Relaxed structures: Fm-3m LiF(100) on Fm-3m Li2O(111)

7 cells of LiF(100) on 6 of Li2O(111), with [013] along [10-1]; the film is strained by +3.4% and −4.9% in the plane and +1.0% along its normal. The learned potential PET-MAD placed the film on the substrate, for up to three pairs of terminations. DFT then relaxed up to 6 Å on each side of the interface, with the rest of the substrate held and the rest of the film rigid, and the same atoms of each slab alone.

The interface (63 F, 147 Li and 42 O atoms), relaxed in r2SCAN+rVV10:
252
Lattice="-6.4555 0 0 1.6139 -8.3859 0 0 0 50.4" pbc="T T F"
Li -4.84 -6.525 7.682
Li -1.612 -6.525 7.682
Li -3.226 -3.729 7.682
Li 0.002 -3.729 7.682
Li -4.84 -0.934 7.682
Li -1.612 -0.934 7.682
O -3.225 -5.592 8.309
O 0.003 -5.592 8.309
O -4.839 -2.796 8.309
O -1.611 -2.796 8.309
O -6.453 -0.001 8.309
O -3.225 -0.001 8.309
Li -3.223 -7.454 8.968
Li 0.004 -7.454 8.968
Li -4.837 -4.659 8.968
Li -1.61 -4.659 8.968
Li -3.223 -1.863 8.968
Li 0.004 -1.863 8.968
Li -3.227 -5.593 10.279
Li 0 -5.593 10.279
Li -4.841 -2.798 10.279
Li -1.613 -2.798 10.279
Li -3.227 -0.002 10.279
Li 0 -0.002 10.279
O -3.223 -7.455 10.937
O 0.005 -7.455 10.937
O -4.837 -4.659 10.937
O -1.609 -4.659 10.937
O -3.223 -1.864 10.937
O 0.005 -1.864 10.937
Li -4.84 -6.524 11.583
Li -1.613 -6.524 11.583
Li -3.227 -3.729 11.583
Li 0.001 -3.729 11.583
Li -4.84 -0.934 11.583
Li -1.613 -0.934 11.583
Li -3.228 -7.454 12.889
Li 0 -7.454 12.889
Li -4.842 -4.659 12.889
Li -1.614 -4.659 12.889
Li -3.228 -1.863 12.889
Li 0 -1.863 12.889
O -4.842 -6.522 13.547
O -1.614 -6.522 13.547
O -3.228 -3.727 13.547
O 0 -3.727 13.547
O -4.842 -0.932 13.547
O -1.614 -0.932 13.547
Li -3.228 -5.591 14.206
Li 0 -5.591 14.206
Li -4.842 -2.795 14.206
Li -1.614 -2.795 14.206
Li -3.228 0 14.206
Li 0 0 14.206
Li -4.842 -6.522 15.524
Li -1.614 -6.522 15.524
Li -3.228 -3.727 15.524
Li 0 -3.727 15.524
Li -4.842 -0.932 15.524
Li -1.614 -0.932 15.524
O -3.228 -5.591 16.183
O 0 -5.591 16.183
O -4.842 -2.795 16.183
O -1.614 -2.795 16.183
O -3.228 0 16.183
O 0 0 16.183
Li -3.228 -7.454 16.842
Li 0 -7.454 16.842
Li -4.842 -4.659 16.842
Li -1.614 -4.659 16.842
Li -3.228 -1.863 16.842
Li 0 -1.863 16.842
Li -3.228 -5.591 18.16
Li 0 -5.591 18.16
Li -4.842 -2.795 18.16
Li -1.614 -2.795 18.16
Li -3.228 0 18.16
Li 0 0 18.16
O -3.228 -7.454 18.818
O 0 -7.454 18.818
O -4.842 -4.659 18.818
O -1.614 -4.659 18.818
O -3.228 -1.863 18.818
O 0 -1.863 18.818
Li -4.842 -6.522 19.477
Li -1.614 -6.522 19.477
Li -3.228 -3.727 19.477
Li 0 -3.727 19.477
Li -4.842 -0.932 19.477
Li -1.614 -0.932 19.477
Li 0.001 -7.456 20.785
Li -3.228 -7.447 20.787
Li -4.837 -4.653 20.787
Li -1.615 -4.66 20.785
Li -3.23 -1.863 20.786
Li 0.004 -1.865 20.787
O -4.836 -6.526 21.448
O -1.616 -6.515 21.436
O -3.232 -3.722 21.446
O 0.008 -3.728 21.44
O -1.609 -0.928 21.436
O -4.844 -0.932 21.45
Li -1.62 -8.383 22.091
Li -3.229 -5.573 22.112
Li 0.005 -5.596 22.087
Li -4.833 -2.786 22.115
Li -1.619 -2.802 22.086
Li -6.447 -0.001 22.1
Li -4.856 -6.512 23.42
Li -1.598 -6.537 23.396
Li -0.01 -3.734 23.39
Li -4.851 -0.908 23.446
Li -1.608 -0.948 23.383
Li -3.219 -3.713 23.453
O -1.617 -8.353 24.034
O -1.602 -2.797 24.026
O 0.018 -5.619 24.05
O -3.235 -5.547 24.1
O -4.837 -2.779 24.141
O -6.438 -0.021 24.131
Li -0.014 -7.539 24.691
Li -3.266 -7.37 24.702
Li -1.592 -4.729 24.678
Li -4.903 -4.641 24.704
Li -0.045 -1.923 24.698
Li -3.244 -1.809 24.685
Li -6.14 -0.21 26.449
Li -4.66 -2.693 26.473
F 0.067 -7.992 26.639
F -3.718 -6.956 26.63
Li -3.233 -5.132 26.561
F -5.169 -4.491 26.636
F -0.143 -2.031 26.64
Li -1.831 -7.535 26.726
Li 0.528 -6.159 26.696
F -1.323 -5.603 26.664
F -2.669 -3.285 26.716
F -3.965 -0.966 26.665
Li -0.775 -3.787 26.811
Li -2.069 -1.482 26.82
Li -3.815 -6.883 28.644
Li -4.09 -0.889 28.644
Li 0.119 -8.049 28.712
F -1.847 -7.475 28.675
F 0.666 -6.249 28.656
Li -1.324 -5.652 28.699
F -3.252 -5.088 28.69
Li -5.169 -4.468 28.682
F -0.697 -3.855 28.691
Li -2.729 -3.271 28.675
F -4.644 -2.677 28.705
Li -0.089 -2.055 28.711
F -2.069 -1.469 28.701
F -6.023 -0.266 28.686
F 0.098 -8.053 30.694
Li -1.863 -7.467 30.691
F -3.822 -6.864 30.693
Li 0.678 -6.259 30.694
F -1.286 -5.665 30.688
Li -3.249 -5.07 30.695
F -5.205 -4.469 30.698
Li -0.711 -3.863 30.695
F -2.67 -3.271 30.692
Li -4.628 -2.67 30.701
F -0.132 -2.067 30.704
Li -2.095 -1.472 30.694
F -4.051 -0.873 30.693
Li -6.004 -0.271 30.699
Li 0.098 -8.059 32.702
F -1.861 -7.46 32.702
Li -3.821 -6.861 32.702
F 0.675 -6.262 32.702
Li -1.285 -5.663 32.702
F -3.245 -5.064 32.702
Li -5.204 -4.465 32.702
F -0.709 -3.866 32.702
Li -2.668 -3.267 32.702
F -4.628 -2.668 32.702
Li -0.132 -2.069 32.702
F -2.092 -1.47 32.702
Li -4.052 -0.871 32.702
F -6.011 -0.272 32.702
F 0.098 -8.059 34.705
Li -1.861 -7.46 34.705
F -3.821 -6.861 34.705
Li 0.675 -6.262 34.705
F -1.285 -5.663 34.705
Li -3.245 -5.064 34.705
F -5.204 -4.465 34.705
Li -0.709 -3.866 34.705
F -2.668 -3.267 34.705
Li -4.628 -2.668 34.705
F -0.132 -2.069 34.705
Li -2.092 -1.47 34.705
F -4.052 -0.871 34.705
Li -6.011 -0.272 34.705
Li 0.098 -8.059 36.707
F -1.861 -7.46 36.707
Li -3.821 -6.861 36.707
F 0.675 -6.262 36.707
Li -1.285 -5.663 36.707
F -3.245 -5.064 36.707
Li -5.204 -4.465 36.707
F -0.709 -3.866 36.707
Li -2.668 -3.267 36.707
F -4.628 -2.668 36.707
Li -0.132 -2.069 36.707
F -2.092 -1.47 36.707
Li -4.052 -0.871 36.707
F -6.011 -0.272 36.707
F 0.098 -8.059 38.709
Li -1.861 -7.46 38.709
F -3.821 -6.861 38.709
Li 0.675 -6.262 38.709
F -1.285 -5.663 38.709
Li -3.245 -5.064 38.709
F -5.204 -4.465 38.709
Li -0.709 -3.866 38.709
F -2.668 -3.267 38.709
Li -4.628 -2.668 38.709
F -0.132 -2.069 38.709
Li -2.092 -1.47 38.709
F -4.052 -0.871 38.709
Li -6.011 -0.272 38.709
Li 0.106 -8.062 40.722
F -1.861 -7.46 40.714
Li -3.814 -6.864 40.722
F 0.675 -6.262 40.714
Li -1.278 -5.666 40.722
F -3.244 -5.064 40.714
Li -5.197 -4.468 40.722
F -0.708 -3.866 40.714
Li -2.661 -3.27 40.722
F -4.628 -2.668 40.714
Li -0.125 -2.072 40.722
F -2.092 -1.47 40.714
Li -4.044 -0.874 40.722
F -6.011 -0.272 40.714
Li -1.859 -7.463 42.671
Li 0.677 -6.265 42.671
Li -3.242 -5.067 42.671
Li -0.706 -3.869 42.671
Li -4.625 -2.671 42.671
Li -2.089 -1.473 42.671
Li -6.008 -0.275 42.671
F 0.101 -8.059 42.754
F -3.819 -6.861 42.754
F -1.283 -5.662 42.754
F -5.202 -4.465 42.754
F -2.666 -3.267 42.754
F -0.13 -2.069 42.754
F -4.049 -0.871 42.754

The strained slab of Fm-3m LiF(100) alone (63 F and 63 Li atoms), relaxed in r2SCAN+rVV10:
126
Lattice="-6.4555 0 0 1.6139 -8.3859 0 0 0 30.24" pbc="T T F"
F 0.104 -8.053 7.084
Li -1.854 -7.455 7.144
F -3.815 -6.855 7.084
Li 0.682 -6.257 7.144
F -1.279 -5.657 7.084
Li -3.237 -5.059 7.144
F -5.198 -4.459 7.084
Li -0.701 -3.861 7.144
F -2.662 -3.261 7.084
Li -4.621 -2.663 7.144
F -0.126 -2.063 7.084
Li -2.085 -1.465 7.144
F -4.046 -0.865 7.084
Li -6.004 -0.267 7.144
Li 0.104 -8.053 9.1
F -1.855 -7.454 9.113
Li -3.816 -6.855 9.1
F 0.681 -6.256 9.113
Li -1.28 -5.657 9.1
F -3.239 -5.058 9.113
Li -5.199 -4.459 9.1
F -0.702 -3.86 9.113
Li -2.663 -3.261 9.1
F -4.622 -2.662 9.113
Li -0.127 -2.063 9.1
F -2.086 -1.464 9.113
Li -4.046 -0.865 9.1
F -6.005 -0.266 9.113
F 0.104 -8.053 11.113
Li -1.857 -7.454 11.114
F -3.816 -6.854 11.113
Li 0.679 -6.256 11.114
F -1.28 -5.657 11.113
Li -3.24 -5.058 11.114
F -5.199 -4.458 11.113
Li -0.704 -3.86 11.114
F -2.663 -3.26 11.113
Li -4.623 -2.662 11.114
F -0.127 -2.063 11.113
Li -2.087 -1.464 11.114
F -4.046 -0.865 11.113
Li -6.007 -0.266 11.114
Li 0.103 -8.052 13.119
F -1.857 -7.453 13.119
Li -3.817 -6.854 13.119
F 0.679 -6.255 13.119
Li -1.281 -5.656 13.119
F -3.24 -5.057 13.119
Li -5.2 -4.458 13.119
F -0.704 -3.859 13.119
Li -2.664 -3.26 13.119
F -4.624 -2.661 13.119
Li -0.128 -2.062 13.119
F -2.088 -1.463 13.119
Li -4.047 -0.864 13.119
F -6.007 -0.265 13.119
F 0.103 -8.052 15.121
Li -1.857 -7.453 15.121
F -3.817 -6.854 15.121
Li 0.679 -6.255 15.121
F -1.281 -5.656 15.121
Li -3.24 -5.057 15.121
F -5.2 -4.458 15.121
Li -0.704 -3.859 15.121
F -2.664 -3.26 15.121
Li -4.624 -2.661 15.121
F -0.128 -2.062 15.121
Li -2.088 -1.463 15.121
F -4.047 -0.864 15.121
Li -6.007 -0.265 15.121
Li 0.103 -8.052 17.123
F -1.857 -7.453 17.123
Li -3.817 -6.854 17.123
F 0.679 -6.255 17.123
Li -1.281 -5.656 17.123
F -3.24 -5.057 17.123
Li -5.2 -4.458 17.123
F -0.704 -3.859 17.123
Li -2.664 -3.26 17.123
F -4.624 -2.661 17.123
Li -0.128 -2.062 17.123
F -2.088 -1.463 17.123
Li -4.047 -0.864 17.123
F -6.007 -0.265 17.123
F 0.103 -8.052 19.126
Li -1.857 -7.453 19.126
F -3.817 -6.854 19.126
Li 0.679 -6.255 19.126
F -1.281 -5.656 19.126
Li -3.24 -5.057 19.126
F -5.2 -4.458 19.126
Li -0.704 -3.859 19.126
F -2.664 -3.26 19.126
Li -4.624 -2.661 19.126
F -0.128 -2.062 19.126
Li -2.088 -1.463 19.126
F -4.047 -0.864 19.126
Li -6.007 -0.265 19.126
Li 0.11 -8.055 21.139
F -1.857 -7.453 21.131
Li -3.809 -6.856 21.139
F 0.679 -6.255 21.131
Li -1.273 -5.659 21.139
F -3.24 -5.057 21.131
Li -5.193 -4.46 21.139
F -0.704 -3.859 21.131
Li -2.657 -3.263 21.139
F -4.624 -2.661 21.131
Li -0.121 -2.065 21.139
F -2.087 -1.463 21.131
Li -4.04 -0.867 21.139
F -6.007 -0.265 21.131
Li -1.854 -7.456 23.088
Li 0.682 -6.258 23.088
Li -3.238 -5.06 23.088
Li -0.701 -3.862 23.088
Li -4.621 -2.664 23.088
Li -2.085 -1.466 23.088
Li -6.004 -0.268 23.088
F 0.105 -8.051 23.171
F -3.815 -6.853 23.171
F -1.279 -5.655 23.171
F -5.198 -4.457 23.171
F -2.662 -3.26 23.171
F -0.126 -2.062 23.171
F -4.045 -0.864 23.171
